Relaxed structures from a DFT study of the reaction O-H* + Sn(tBu)(NMe2)3 → O-Sn(tBu)(NMe2)2* + HNMe2 (first ligand exchange) on hydroxylated β-Ga2O3(010), with 5.8 terminal OH and 5.8 bridging OH per nm²

They can include metastable forms and reference structures, such as a clean host or a free molecule. Learned potentials proposed many of the starting structures, and made any amorphous part.

A slab (C10Ga48H59N3O88Sn), relaxed in r2SCAN+rVV10 with the first 64 atoms held:
209
Lattice="11.595 0 0 -2.9132 11.8541 0 0 0 30" pbc="T T F"
H 0.086 2.013 6
H 5.876 2.017 6.003
H 3.481 5.823 6.08
H 9.279 5.826 6.08
H 0.776 6.104 6.14
H 6.575 6.106 6.142
H 3.143 9.469 6.338
H 8.938 9.467 6.337
O 2.661 6.245 6.365
O 8.458 6.245 6.366
O -0.102 5.953 6.536
O 5.697 5.956 6.537
O 2.764 10.25 6.752
O 8.56 10.249 6.75
O -0.211 1.915 6.909
O 5.583 1.913 6.912
H -0.789 7.461 7.335
H 5.008 7.463 7.335
H 4.661 0.448 7.402
H 10.461 0.448 7.402
H -1.98 11.414 7.382
H 3.818 11.414 7.382
H 4.384 3.201 7.571
H 10.173 3.206 7.567
Ga 0.117 4.928 8.009
Ga 5.914 4.929 8.009
Ga 2.827 6.977 7.999
Ga 8.624 6.977 8
O 1.466 0.061 8.066
O 7.263 0.061 8.067
O -1.32 7.886 8.054
O 4.477 7.888 8.054
O 1.3 11.826 8.139
O 7.098 11.827 8.137
O 1.547 3.789 8.156
O 7.344 3.789 8.156
O 4.306 3.982 8.152
O 10.102 3.982 8.155
O 1.374 8.075 8.207
O 7.172 8.075 8.207
Ga 1.709 9.922 8.244
Ga 7.506 9.922 8.243
Ga 1.116 1.959 8.26
Ga 6.912 1.959 8.261
Ga 2.921 4.041 9.534
Ga 8.717 4.042 9.535
Ga 4.236 1.048 9.645
Ga 10.034 1.049 9.644
O 2.686 2.036 9.598
O 8.483 2.036 9.598
O 0.06 5.902 9.586
O 5.857 5.903 9.587
O 2.857 5.961 9.554
O 8.654 5.961 9.555
Ga -0.029 7.827 9.558
Ga 5.768 7.827 9.558
O 0.17 9.835 9.603
O 5.967 9.835 9.604
Ga -1.381 10.825 9.586
Ga 4.416 10.825 9.586
O 2.834 9.941 9.747
O 8.632 9.941 9.747
O 0.026 1.931 9.768
O 5.823 1.93 9.769
O 9.946 3.975 11.042
O -1.294 7.889 11.033
O 4.506 7.876 11.043
O 1.544 3.842 11.137
O 7.336 3.85 11.132
O 4.153 3.982 11.051
Ga -0.034 4.829 11.06
Ga 5.762 4.85 11.084
Ga 2.897 6.998 11.073
Ga 8.696 7.009 11.067
O 1.331 8.015 11.138
O 7.127 8.017 11.143
O 4.279 0.045 11.186
O 10.072 0.05 11.19
Ga 1.33 1.868 11.224
Ga 7.125 1.873 11.217
Ga 1.548 9.99 11.211
Ga 7.349 9.994 11.215
O -1.402 11.813 11.159
O 4.392 11.817 11.152
O 8.571 2.058 12.649
Ga 2.999 4.034 12.576
Ga 8.777 4.051 12.557
O 0.05 5.903 12.551
O 5.845 5.901 12.597
O 2.816 5.953 12.59
O 8.613 5.968 12.582
Ga -0.13 7.819 12.557
Ga 5.67 7.817 12.571
O 0.089 9.807 12.649
O 5.89 9.801 12.65
Ga 4.355 1.054 12.731
Ga 10.154 1.067 12.735
O 5.964 1.928 12.749
O 2.783 2.051 12.66
O 2.706 9.942 12.746
Ga -1.481 10.819 12.72
Ga 4.32 10.809 12.7
O 0.183 1.911 12.755
O 8.501 9.948 12.753
O 4.301 3.995 14.021
O 10.095 3.988 13.973
O -1.428 7.864 14.001
O 4.374 7.861 14.014
Ga 0.091 4.87 14.055
Ga 5.88 4.896 14.134
Ga 2.793 6.962 14.124
Ga 8.586 6.967 14.123
O 1.239 7.952 14.146
Ga 7.225 1.915 14.229
O 1.647 3.89 14.173
O 7.441 3.917 14.159
O 7.028 7.952 14.179
Ga 1.435 9.948 14.227
Ga 7.233 9.965 14.239
O 4.379 11.834 14.238
O 4.283 0.026 14.259
O 10.073 0.04 14.262
Ga 1.432 1.894 14.274
O -1.423 11.824 14.279
Ga 9.037 4.005 15.514
Ga -0.315 7.831 15.51
Ga 5.469 7.848 15.541
O 2.839 2.163 15.633
O 8.593 2.171 15.62
Ga 3.216 4.014 15.552
O 0.096 5.942 15.556
O 0.046 9.676 15.602
O 5.825 9.706 15.603
O 0.055 1.965 15.689
O 5.905 1.966 15.748
O 2.825 5.906 15.651
O 8.647 5.896 15.653
O 5.872 5.952 15.668
O 8.54 9.897 15.738
Ga 4.26 1.029 15.815
Ga 10.028 1.042 15.821
O 2.741 9.887 15.761
Ga -1.398 10.787 15.821
Ga 4.385 10.816 15.779
H -0.04 2.769 16.241
H -0.374 5.397 16.25
H 9.226 6.409 16.31
H 5.345 5.455 16.361
H 3.342 6.405 16.35
H 6.477 1.595 16.453
H 2.189 10.328 16.453
H 8.013 10.254 16.486
O 10.37 4.074 16.83
O 4.321 4.295 17.02
O -1.383 7.471 16.984
O 4.342 7.593 17
H 3.789 8.362 17.172
O 10.159 0.011 17.3
H 4.805 3.509 17.289
O 1.538 11.842 17.291
O 4.385 11.826 17.295
O -1.186 11.553 17.436
H -1.893 8.186 17.454
H 7.389 7.396 17.618
H 0.987 0.268 17.675
H 10.061 4.458 17.703
H 0.643 11.701 17.659
H 3.531 11.735 17.746
H 6.363 11.772 17.693
H 0.736 6.417 17.814
H 7.553 5.39 17.958
H 6.853 9.032 18.028
H 7.9 3.681 18.266
C 7.345 8.135 18.424
H 0.361 8.88 18.488
C 7.9 4.688 18.714
C 1.022 6.19 18.838
H 2.114 6.277 18.904
N 8.692 8.477 18.87
H 0.768 5.145 19.035
N 9.258 5.008 19.151
H 6.689 7.735 19.213
H 8.223 10.493 19.196
H 1.847 8.681 19.429
H 7.162 4.669 19.528
C 0.753 8.591 19.466
H 9.747 3.011 19.585
C 8.645 9.645 19.747
Sn 9.789 6.929 19.797
C 0.387 7.153 19.837
C 9.735 3.986 20.088
H -1.943 9.929 20.061
H 0.394 9.315 20.201
H -0.841 4.207 20.412
H 8.032 9.483 20.647
H 9.109 3.896 20.986
C 0.898 6.82 21.238
H 1.992 6.893 21.234
H 7.602 5.542 21.406
H 0.637 5.804 21.543
N 9.141 6.93 21.749
H 0.524 7.5 22.002
C 7.871 6.337 22.102
H 7.042 7.066 22.112
H -1.238 8.559 22.306
C 9.488 8 22.658
H 8.669 8.728 22.785
H 7.915 5.89 23.107
H -1.867 7.608 23.658

A slab (C10Ga48H59N3O88Sn), relaxed in r2SCAN+rVV10 with the first 64 atoms held:
209
Lattice="11.595 0 0 -2.9132 11.8541 0 0 0 30" pbc="T T F"
H 0.086 2.013 6
H 5.876 2.017 6.003
H 3.481 5.823 6.08
H 9.279 5.826 6.08
H 0.776 6.104 6.14
H 6.575 6.106 6.142
H 3.143 9.469 6.338
H 8.938 9.467 6.337
O 2.661 6.245 6.365
O 8.458 6.245 6.366
O -0.102 5.953 6.536
O 5.697 5.956 6.537
O 2.764 10.25 6.752
O 8.56 10.249 6.75
O -0.211 1.915 6.909
O 5.583 1.913 6.912
H -0.789 7.461 7.335
H 5.008 7.463 7.335
H 4.661 0.448 7.402
H 10.461 0.448 7.402
H -1.98 11.414 7.382
H 3.818 11.414 7.382
H 4.384 3.201 7.571
H 10.173 3.206 7.567
Ga 0.117 4.928 8.009
Ga 5.914 4.929 8.009
Ga 2.827 6.977 7.999
Ga 8.624 6.977 8
O 1.466 0.061 8.066
O 7.263 0.061 8.067
O -1.32 7.886 8.054
O 4.477 7.888 8.054
O 1.3 11.826 8.139
O 7.098 11.827 8.137
O 1.547 3.789 8.156
O 7.344 3.789 8.156
O 4.306 3.982 8.152
O 10.102 3.982 8.155
O 1.374 8.075 8.207
O 7.172 8.075 8.207
Ga 1.709 9.922 8.244
Ga 7.506 9.922 8.243
Ga 1.116 1.959 8.26
Ga 6.912 1.959 8.261
Ga 2.921 4.041 9.534
Ga 8.717 4.042 9.535
Ga 4.236 1.048 9.645
Ga 10.034 1.049 9.644
O 2.686 2.036 9.598
O 8.483 2.036 9.598
O 0.06 5.902 9.586
O 5.857 5.903 9.587
O 2.857 5.961 9.554
O 8.654 5.961 9.555
Ga -0.029 7.827 9.558
Ga 5.768 7.827 9.558
O 0.17 9.835 9.603
O 5.967 9.835 9.604
Ga -1.381 10.825 9.586
Ga 4.416 10.825 9.586
O 2.834 9.941 9.747
O 8.632 9.941 9.747
O 0.026 1.931 9.768
O 5.823 1.93 9.769
O 9.946 3.976 11.042
O -1.294 7.889 11.034
O 4.506 7.875 11.043
O 1.544 3.843 11.138
O 7.336 3.851 11.131
O 4.153 3.983 11.052
Ga -0.035 4.83 11.061
Ga 5.762 4.851 11.085
Ga 2.897 6.998 11.073
Ga 8.696 7.009 11.067
O 1.331 8.015 11.138
O 7.127 8.016 11.143
O 4.278 0.045 11.186
O 10.073 0.05 11.19
Ga 1.33 1.869 11.225
Ga 7.125 1.873 11.216
Ga 1.548 9.99 11.211
Ga 7.348 9.994 11.215
O -1.401 11.814 11.158
O 4.393 11.817 11.152
O 8.571 2.057 12.648
Ga 3 4.034 12.577
Ga 8.777 4.05 12.555
O 0.05 5.904 12.552
O 5.846 5.9 12.599
O 2.816 5.954 12.591
O 8.612 5.968 12.582
Ga -0.13 7.82 12.558
Ga 5.67 7.816 12.571
O 0.089 9.807 12.65
O 5.891 9.8 12.65
Ga 4.354 1.055 12.731
Ga 10.154 1.067 12.734
O 5.963 1.928 12.748
O 2.783 2.053 12.661
O 2.706 9.941 12.745
Ga -1.482 10.82 12.718
Ga 4.321 10.807 12.699
O 0.182 1.912 12.755
O 8.502 9.947 12.753
O 4.3 3.996 14.024
O 10.097 3.989 13.967
O -1.429 7.861 14.005
O 4.377 7.862 14.016
Ga 0.091 4.876 14.058
Ga 5.881 4.892 14.135
Ga 2.795 6.965 14.123
Ga 8.586 6.962 14.126
O 1.238 7.953 14.145
Ga 7.226 1.914 14.227
O 1.645 3.893 14.177
O 7.443 3.915 14.156
O 7.032 7.951 14.182
Ga 1.436 9.947 14.226
Ga 7.236 9.964 14.24
O 4.378 11.833 14.237
O 4.282 0.025 14.258
O 10.072 0.038 14.259
Ga 1.429 1.896 14.276
O -1.422 11.827 14.276
Ga 9.045 3.999 15.512
Ga -0.316 7.83 15.512
Ga 5.475 7.847 15.541
O 2.838 2.162 15.634
O 8.593 2.168 15.62
Ga 3.212 4.015 15.553
O 0.096 5.946 15.562
O 0.045 9.675 15.603
O 5.827 9.707 15.601
O 0.057 1.962 15.695
O 5.906 1.97 15.742
O 2.826 5.91 15.65
O 5.873 5.949 15.668
O 8.644 5.889 15.656
O 8.54 9.908 15.746
Ga 4.262 1.031 15.813
Ga 10.028 1.04 15.819
O 2.742 9.883 15.758
Ga -1.395 10.792 15.817
Ga 4.385 10.815 15.777
H -0.063 2.779 16.23
H -0.375 5.388 16.25
H 9.215 6.399 16.317
H 5.348 5.457 16.364
H 3.343 6.404 16.351
H 6.478 1.61 16.451
H 2.192 10.321 16.452
H 8.009 10.295 16.479
O 10.389 4.068 16.81
O 4.303 4.299 17.028
O -1.388 7.478 16.99
O 4.359 7.595 17.008
H 3.811 8.368 17.183
O 10.157 0 17.293
H 4.767 3.512 17.325
O 1.546 11.848 17.292
O 4.386 11.816 17.298
O -1.176 11.562 17.43
H -1.871 8.2 17.46
H 1.031 0.328 17.642
H 7.493 7.422 17.627
H 10.093 4.466 17.7
H 0.65 11.702 17.655
H 3.526 11.736 17.74
H 6.361 11.756 17.685
H 0.824 6.462 17.828
H 6.979 9.074 17.994
H 7.62 5.401 18.078
H 0.229 8.976 18.275
C 7.405 8.162 18.429
H 7.898 3.711 18.53
C 8.014 4.754 18.862
C 1.171 6.389 18.857
H 2.25 6.594 18.859
N 8.72 8.468 18.985
N 9.434 5.024 19.103
H 1.041 5.353 19.18
H 6.667 7.783 19.15
H 1.76 8.985 19.159
H 8.343 10.52 19.17
C 0.68 8.808 19.254
H 9.883 3.041 19.646
H 7.391 4.876 19.76
Sn -1.699 6.964 19.822
C 0.469 7.385 19.775
C 8.675 9.685 19.796
H 0.291 9.565 19.938
C 9.938 4.049 20.076
H -1.925 9.93 20.17
H -0.609 4.249 20.317
H 7.998 9.613 20.659
H 9.366 4.049 21.014
H 7.293 7.594 21.15
C 1.052 7.281 21.183
H 2.096 7.616 21.154
H 1.057 6.252 21.549
N 9.193 6.924 21.754
H 0.521 7.903 21.906
C 7.779 7.11 21.996
H 7.255 6.156 22.18
H -0.742 5.972 22.637
C 9.812 6.212 22.849
H 7.61 7.742 22.88
H 9.295 5.265 23.076
H 9.791 6.813 23.771

A slab (C10Ga48H59N3O88Sn), relaxed in r2SCAN+rVV10 with the first 64 atoms held:
209
Lattice="11.595 0 0 -2.9132 11.8541 0 0 0 30" pbc="T T F"
H 0.086 2.013 6
H 5.876 2.017 6.003
H 3.481 5.823 6.08
H 9.279 5.826 6.08
H 0.776 6.104 6.14
H 6.575 6.106 6.142
H 3.143 9.469 6.338
H 8.938 9.467 6.337
O 2.661 6.245 6.365
O 8.458 6.245 6.366
O -0.102 5.953 6.536
O 5.697 5.956 6.537
O 2.764 10.25 6.752
O 8.56 10.249 6.75
O -0.211 1.915 6.909
O 5.583 1.913 6.912
H -0.789 7.461 7.335
H 5.008 7.463 7.335
H 4.661 0.448 7.402
H 10.461 0.448 7.402
H -1.98 11.414 7.382
H 3.818 11.414 7.382
H 4.384 3.201 7.571
H 10.173 3.206 7.567
Ga 0.117 4.928 8.009
Ga 5.914 4.929 8.009
Ga 2.827 6.977 7.999
Ga 8.624 6.977 8
O 1.466 0.061 8.066
O 7.263 0.061 8.067
O -1.32 7.886 8.054
O 4.477 7.888 8.054
O 1.3 11.826 8.139
O 7.098 11.827 8.137
O 1.547 3.789 8.156
O 7.344 3.789 8.156
O 4.306 3.982 8.152
O 10.102 3.982 8.155
O 1.374 8.075 8.207
O 7.172 8.075 8.207
Ga 1.709 9.922 8.244
Ga 7.506 9.922 8.243
Ga 1.116 1.959 8.26
Ga 6.912 1.959 8.261
Ga 2.921 4.041 9.534
Ga 8.717 4.042 9.535
Ga 4.236 1.048 9.645
Ga 10.034 1.049 9.644
O 2.686 2.036 9.598
O 8.483 2.036 9.598
O 0.06 5.902 9.586
O 5.857 5.903 9.587
O 2.857 5.961 9.554
O 8.654 5.961 9.555
Ga -0.029 7.827 9.558
Ga 5.768 7.827 9.558
O 0.17 9.835 9.603
O 5.967 9.835 9.604
Ga -1.381 10.825 9.586
Ga 4.416 10.825 9.586
O 2.834 9.941 9.747
O 8.632 9.941 9.747
O 0.026 1.931 9.768
O 5.823 1.93 9.769
O 4.148 3.973 11.042
O 9.949 3.98 11.049
O -1.294 7.878 11.041
O 4.502 7.888 11.035
O 1.539 3.846 11.133
O 7.339 3.843 11.135
Ga -0.035 4.84 11.071
Ga 5.76 4.83 11.06
Ga 2.897 7.007 11.068
Ga 8.693 7 11.075
O 1.329 8.017 11.14
O 7.129 8.018 11.139
O 4.276 0.049 11.19
O 10.074 0.048 11.189
Ga 1.328 1.867 11.221
Ga 7.129 1.866 11.223
Ga 1.549 9.994 11.214
Ga 7.349 9.994 11.214
O -1.402 11.813 11.158
O 4.397 11.812 11.159
O 5.848 5.907 12.549
Ga 2.981 4.041 12.558
Ga 8.788 4.036 12.565
O 0.049 5.904 12.574
O 2.814 5.96 12.582
O 8.611 5.955 12.593
Ga -0.13 7.82 12.566
Ga 5.67 7.822 12.557
Ga 4.354 1.065 12.736
Ga 10.154 1.058 12.738
O 0.174 1.918 12.748
O 5.976 1.913 12.75
O 2.775 2.055 12.657
O 8.579 2.055 12.663
O 0.089 9.801 12.652
O 5.888 9.803 12.653
O 2.705 9.945 12.749
Ga -1.478 10.819 12.718
Ga 4.318 10.816 12.718
O 8.505 9.946 12.751
O 4.302 3.996 13.969
O 10.096 4.013 14.009
O -1.418 7.841 14.023
O 4.374 7.852 14.007
Ga 0.093 4.893 14.094
Ga 5.888 4.885 14.057
Ga 2.794 6.954 14.125
Ga 8.592 6.952 14.137
O 1.645 3.911 14.165
O 7.443 3.903 14.165
O 1.24 7.944 14.165
O 7.042 7.946 14.155
Ga 1.441 9.961 14.234
Ga 7.239 9.952 14.237
O 4.267 0.035 14.26
O 10.064 0.027 14.264
Ga 1.422 1.906 14.261
Ga 7.207 1.893 14.272
O -1.435 11.832 14.272
O 4.365 11.823 14.276
Ga 3.262 3.995 15.519
Ga 9.008 3.995 15.518
Ga -0.301 7.847 15.53
Ga 5.489 7.83 15.513
O 0.031 1.97 15.65
O 2.795 2.174 15.636
O 8.587 2.166 15.642
O 0.108 5.949 15.627
O 5.909 5.946 15.571
O 0.038 9.694 15.585
O 5.839 9.675 15.601
O 5.828 1.973 15.671
O 2.859 5.887 15.66
O 8.651 5.888 15.68
O 2.743 9.89 15.738
O 8.537 9.883 15.75
Ga 4.22 1.029 15.826
Ga 10.016 1.026 15.825
Ga -1.407 10.801 15.811
Ga 4.396 10.787 15.817
H -0.016 2.744 16.239
H 5.73 2.778 16.225
H 5.433 5.383 16.254
H -0.366 5.458 16.341
H 3.43 6.396 16.319
H 9.186 6.397 16.359
H 2.213 10.289 16.467
H 8.004 10.306 16.466
O 4.605 4.081 16.82
O 10.322 4.056 16.885
O -1.369 7.533 17.026
O 4.422 7.481 17.001
O 1.492 11.847 17.295
O 7.333 11.851 17.295
H 3.933 8.213 17.444
H -1.814 8.321 17.353
O 4.586 11.557 17.432
O -1.257 11.506 17.461
H 1.698 7.438 17.623
H 0.829 0.066 17.74
H 6.715 0.206 17.682
H 4.304 4.48 17.705
H 0.603 11.71 17.674
H 6.451 11.696 17.68
H 10.006 4.039 17.791
H 6.621 6.491 17.844
H 1.167 9.084 17.996
H 1.83 5.413 18.078
H 6.008 9.008 18.282
C 1.601 8.174 18.428
H 2.11 3.725 18.532
C 2.222 4.767 18.864
C 6.969 6.43 18.873
H 8.045 6.656 18.874
N 2.91 8.488 18.99
N 3.639 5.043 19.11
H 0.863 7.786 19.145
H 6.851 5.395 19.206
H 7.535 9.038 19.172
H 2.503 10.53 19.188
C 6.456 8.846 19.262
H 4.09 3.064 19.664
H 1.595 4.889 19.761
Sn 4.091 6.988 19.821
C 6.256 7.423 19.786
C 2.855 9.699 19.807
H 6.055 9.598 19.944
C 4.143 4.073 20.089
H 3.85 9.958 20.173
H 5.191 4.277 20.329
H 2.186 9.615 20.676
H 3.571 4.077 21.027
H 1.487 7.607 21.145
C 6.835 7.326 21.196
H 7.876 7.671 21.171
H 6.845 6.299 21.566
N 3.388 6.944 21.753
H 6.297 7.947 21.915
C 1.973 7.129 21.994
H 1.452 6.174 22.184
H 5.048 6.003 22.645
C 4.008 6.243 22.854
H 1.802 7.767 22.874
H 3.492 5.296 23.089
H 3.986 6.851 23.772

A slab (C10Ga48H59N3O88Sn), relaxed in r2SCAN+rVV10 with the first 64 atoms held:
209
Lattice="11.595 0 0 -2.9132 11.8541 0 0 0 30" pbc="T T F"
H 0.086 2.013 6
H 5.876 2.017 6.003
H 3.481 5.823 6.08
H 9.279 5.826 6.08
H 0.776 6.104 6.14
H 6.575 6.106 6.142
H 3.143 9.469 6.338
H 8.938 9.467 6.337
O 2.661 6.245 6.366
O 8.458 6.245 6.366
O -0.102 5.953 6.536
O 5.697 5.956 6.538
O 2.764 10.25 6.752
O 8.56 10.249 6.75
O -0.211 1.915 6.909
O 5.583 1.913 6.912
H -0.789 7.461 7.334
H 5.008 7.463 7.335
H 4.661 0.448 7.402
H 10.461 0.448 7.402
H -1.98 11.414 7.382
H 3.818 11.414 7.382
H 4.384 3.201 7.571
H 10.173 3.206 7.567
Ga 0.117 4.928 8.009
Ga 5.914 4.929 8.009
Ga 2.827 6.977 7.999
Ga 8.624 6.977 8
O 1.466 0.061 8.066
O 7.262 0.062 8.067
O -1.32 7.886 8.054
O 4.476 7.888 8.054
O 1.3 11.826 8.138
O 7.098 11.827 8.137
O 1.547 3.789 8.156
O 7.344 3.789 8.156
O 4.306 3.982 8.152
O 10.102 3.982 8.155
O 1.374 8.075 8.206
O 7.172 8.075 8.206
Ga 1.709 9.922 8.244
Ga 7.506 9.922 8.244
Ga 1.116 1.959 8.26
Ga 6.912 1.959 8.261
Ga 2.921 4.041 9.534
Ga 8.717 4.042 9.535
Ga 4.236 1.048 9.644
Ga 10.034 1.049 9.644
O 2.686 2.036 9.598
O 8.483 2.036 9.598
O 0.06 5.902 9.586
O 5.857 5.903 9.587
O 2.857 5.961 9.554
O 8.654 5.961 9.554
Ga -0.03 7.827 9.558
Ga 5.768 7.827 9.558
O 0.17 9.834 9.603
O 5.967 9.835 9.604
Ga -1.381 10.825 9.586
Ga 4.416 10.825 9.586
O 2.834 9.941 9.747
O 8.632 9.941 9.747
O 0.026 1.931 9.768
O 5.823 1.93 9.769
O 4.15 3.976 11.042
O 9.948 3.976 11.047
O -1.295 7.881 11.04
O 4.503 7.884 11.038
O 1.54 3.847 11.133
O 7.339 3.842 11.135
Ga -0.036 4.838 11.068
Ga 5.762 4.833 11.063
Ga 2.896 7.007 11.069
Ga 8.693 7.001 11.074
O 1.328 8.018 11.139
O 7.128 8.016 11.139
O 10.076 0.047 11.187
O 4.273 0.051 11.191
Ga 1.33 1.868 11.221
Ga 7.129 1.862 11.222
Ga 1.55 9.996 11.211
Ga 7.347 9.992 11.214
O -1.403 11.814 11.158
O 4.398 11.809 11.162
Ga 2.984 4.046 12.556
Ga 8.784 4.033 12.562
O 0.044 5.905 12.568
O 5.852 5.906 12.556
O 2.809 5.964 12.585
O 8.616 5.954 12.592
Ga -0.131 7.822 12.565
Ga 5.669 7.82 12.562
Ga 4.353 1.065 12.739
Ga 10.156 1.059 12.733
O 0.177 1.917 12.748
O 5.978 1.907 12.748
O 2.777 2.06 12.659
O 8.578 2.051 12.661
O 0.086 9.805 12.652
O 5.887 9.799 12.652
O 2.702 9.949 12.746
O 8.504 9.94 12.749
Ga -1.483 10.818 12.716
Ga 4.319 10.816 12.727
O 4.299 4.014 13.976
O 10.101 4.002 13.999
O -1.421 7.847 14.023
O 4.377 7.844 14.014
Ga 0.089 4.896 14.085
Ga 5.892 4.892 14.07
Ga 2.787 6.962 14.13
Ga 8.593 6.951 14.135
O 1.641 3.913 14.165
O 7.446 3.903 14.165
O 1.229 7.945 14.154
O 7.043 7.94 14.158
Ga 7.239 9.946 14.235
Ga 1.432 9.969 14.225
O 4.257 0.04 14.267
O 10.069 0.02 14.253
Ga 1.422 1.901 14.262
Ga 7.207 1.88 14.269
O -1.435 11.829 14.271
O 4.363 11.809 14.294
Ga 3.231 4.012 15.505
Ga 9.015 3.984 15.507
Ga -0.297 7.848 15.526
Ga 5.476 7.832 15.528
O 5.821 1.99 15.644
O 2.792 2.181 15.635
O 8.591 2.157 15.629
O 5.933 5.941 15.599
O 0.104 5.951 15.615
O 0.044 9.695 15.602
O 5.852 9.677 15.597
O 0.032 1.953 15.656
O 2.849 5.901 15.668
O 8.67 5.881 15.678
O 2.738 9.864 15.694
Ga 4.222 1.037 15.833
Ga 10.013 1.014 15.811
O 8.542 9.892 15.757
Ga -1.399 10.805 15.816
Ga 4.386 10.753 15.837
H -0.043 2.744 16.222
H 5.708 2.808 16.173
H 5.411 5.4 16.261
H -0.348 5.458 16.339
H 3.393 6.436 16.339
H 9.224 6.392 16.342
H 2.219 10.126 16.477
H 8.003 10.314 16.467
O 4.583 4.084 16.803
O 10.341 4.04 16.868
O -1.363 7.526 17.025
O 4.315 7.605 16.958
O 10.2 0.005 17.302
O 4.438 0.078 17.347
H -1.801 8.317 17.353
O -1.253 11.539 17.454
O 4.52 11.532 17.455
H 6.578 0.038 17.724
H 0.839 0.123 17.711
H 7.322 3.965 17.71
H 4.326 4.285 17.75
H 6.399 11.703 17.671
H 0.642 11.756 17.717
H 10.023 3.983 17.773
H 4.787 7.332 17.779
H 6.982 8.264 17.837
H 7.401 6.547 17.869
H 8.106 2.52 18.384
H 6.355 2.653 18.372
C 7.274 3.224 18.517
C 7.128 7.396 18.499
H 2.038 5.137 18.659
H 2.8 2.84 18.927
H 3.101 6.475 19.097
H 7.981 7.641 19.15
N 5.896 7.13 19.232
H 5.195 9.11 19.246
H 8.856 5.351 19.263
N 3.927 4.556 19.378
C 2.789 5.47 19.388
H 4.375 2.508 19.632
C 3.521 3.186 19.681
C 7.348 3.883 19.887
H 9.492 3.883 20.028
C 5.455 8.319 19.962
C 8.676 4.619 20.054
Sn 5.69 5.302 20.16
H 2.296 5.527 20.369
H 4.574 8.094 20.564
H 6.231 8.715 20.633
H 3.046 3.078 20.666
H 8.026 2.11 20.908
H 6.271 2.274 20.917
C 7.205 2.835 20.991
H 8.751 5.138 21.013
H 7.256 3.281 21.988
N 5.275 5.81 22.095
H 6.976 7.034 22.234
H 3.621 4.539 22.291
C 4.432 4.948 22.896
C 6.35 6.4 22.867
H 4.971 4.104 23.358
H 7.004 5.654 23.351
H 3.975 5.523 23.713
H 5.943 7.036 23.665
